Relaxed crystal structures

BeGeN2 (I-42d), relaxed in HSE06:
{"group": "I-42d", "cell": {"a": 4.166, "c": 8.418}, "sites": [["Be", "4a", 0, 0, 0], ["Ge", "4b", 0, 0, 0.5], ["N", "8d", 0.2323, 0.25, 0.125]]}

BeGeN2 (P-4m2), relaxed in HSE06:
{"group": "P-4m2", "cell": {"a": 2.979, "c": 4.118}, "sites": [["Be", "1a", 0, 0, 0], ["Ge", "1c", 0.5, 0.5, 0.5], ["N", "2g", 0, 0.5, 0.2328]]}

GeSi4C5 (I-4m2), relaxed in HSE06:
{"group": "I-4m2", "cell": {"a": 3.107, "c": 21.936}, "sites": [["Ge", "2a", 0, 0, 0], ["Si", "4e", 0, 0, 0.3976], ["Si", "4e", 0, 0, 0.2008], ["C", "4f", 0, 0.5, 0.0539], ["C", "4f", 0, 0.5, 0.6516], ["C", "2c", 0, 0.5, 0.25]]}

Be2GeSiN4 (P-4m2), relaxed in HSE06:
{"group": "P-4m2", "cell": {"a": 2.921, "c": 8.131}, "sites": [["Ge", "1a", 0, 0, 0], ["Si", "1d", 0, 0, 0.5], ["Be", "2f", 0.5, 0.5, 0.2578], ["N", "2g", 0, 0.5, 0.1376], ["N", "2g", 0, 0.5, 0.6202]]}

Be5Ge2Si3N10 (P-4m2), relaxed in HSE06:
{"group": "P-4m2", "cell": {"a": 2.909, "c": 20.284}, "sites": [["Si", "1a", 0, 0, 0], ["Si", "2e", 0, 0, 0.1951], ["Ge", "2e", 0, 0, 0.3963], ["Be", "2f", 0.5, 0.5, 0.0976], ["Be", "2f", 0.5, 0.5, 0.2926], ["Be", "1c", 0.5, 0.5, 0.5], ["N", "2g", 0, 0.5, 0.0484], ["N", "2g", 0, 0.5, 0.8533], ["N", "2g", 0, 0.5, 0.2435], ["N", "2g", 0, 0.5, 0.659], ["N", "2g", 0, 0.5, 0.4517]]}

Be3GeSiON4 (Imm2), relaxed in HSE06:
{"group": "Imm2", "cell": {"a": 2.89, "b": 2.89, "c": 19.923}, "sites": [["Ge", "2a", 0, 0, 0], ["Si", "2a", 0, 0, 0.2059], ["Be", "2a", 0, 0, 0.6061], ["Be", "2a", 0, 0, 0.8056], ["Be", "2a", 0, 0, 0.3941], ["N", "2b", 0, 0.5, 0.0566], ["N", "2b", 0, 0.5, 0.6563], ["N", "2b", 0, 0.5, 0.2556], ["N", "2b", 0, 0.5, 0.4434], ["O", "2b", 0, 0.5, 0.8499]]}

Be2GeSiN4 (Pc), relaxed in HSE06:
{"group": "Pn", "cell": {"a": 5.811, "b": 5.048, "c": 4.743, "beta": 89.94}, "sites": [["Ge", "2a", 0.125, 0.8381, 0], ["Si", "2a", 0.3752, 0.3374, 0.0001], ["Be", "2a", 0.6248, 0.826, 0.0004], ["Be", "2a", 0.8744, 0.337, 0.0006], ["N", "2a", 0.1217, 0.8333, 0.3923], ["N", "2a", 0.3672, 0.3353, 0.3686], ["N", "2a", 0.6277, 0.8177, 0.3729], ["N", "2a", 0.8826, 0.3406, 0.373]]}

Be2GeSiN4 (Pmn21), relaxed in HSE06:
{"group": "Pmn2_1", "cell": {"a": 5.834, "b": 5.02, "c": 4.739}, "sites": [["Ge", "2a", 0, 0.8306, 0], ["Si", "2a", 0, 0.1761, 0.5004], ["Be", "4b", 0.2499, 0.3344, -0.0003], ["N", "2a", 0, 0.8418, 0.3926], ["N", "2a", 0, 0.1789, 0.8692], ["N", "4b", 0.2402, 0.3405, 0.3717]]}

Be2GeSiN4 (Pmc21), relaxed in HSE06:
{"group": "Pmc2_1", "cell": {"a": 2.917, "b": 10.047, "c": 4.74}, "sites": [["Ge", "2a", 0, 0.9113, 0], ["Si", "2a", 0, 0.416, -0.0095], ["Be", "2b", 0.5, 0.1725, -0.0002], ["Be", "2b", 0.5, 0.6615, -0.0103], ["N", "2a", 0, 0.911, 0.389], ["N", "2a", 0, 0.4206, 0.3628], ["N", "2b", 0.5, 0.1773, 0.3653], ["N", "2b", 0.5, 0.6634, 0.37]]}

BeGeN2 (Pmc21), relaxed in HSE06:
{"group": "Pmc2_1", "cell": {"a": 2.974, "b": 5.091, "c": 4.819}, "sites": [["Ge", "2a", 0, 0.8244, 0], ["Be", "2b", 0.5, 0.3353, -0.0006], ["N", "2a", 0, 0.8254, 0.3862], ["N", "2b", 0.5, 0.3471, 0.3649]]}

BeGeN2 (Pmc21), relaxed in HSE06:
{"group": "Pmc2_1", "cell": {"a": 2.976, "b": 5.086, "c": 9.644}, "sites": [["Ge", "2a", 0, -0.0011, 0], ["Ge", "2a", 0, 0.3475, 0.2492], ["Be", "2b", 0.5, 0.4989, -0.0011], ["Be", "2b", 0.5, 0.8362, 0.2502], ["N", "2a", 0, -0.0035, 0.1929], ["N", "2a", 0, 0.3479, 0.4413], ["N", "2b", 0.5, 0.5187, 0.1811], ["N", "2b", 0.5, 0.8249, 0.434]]}
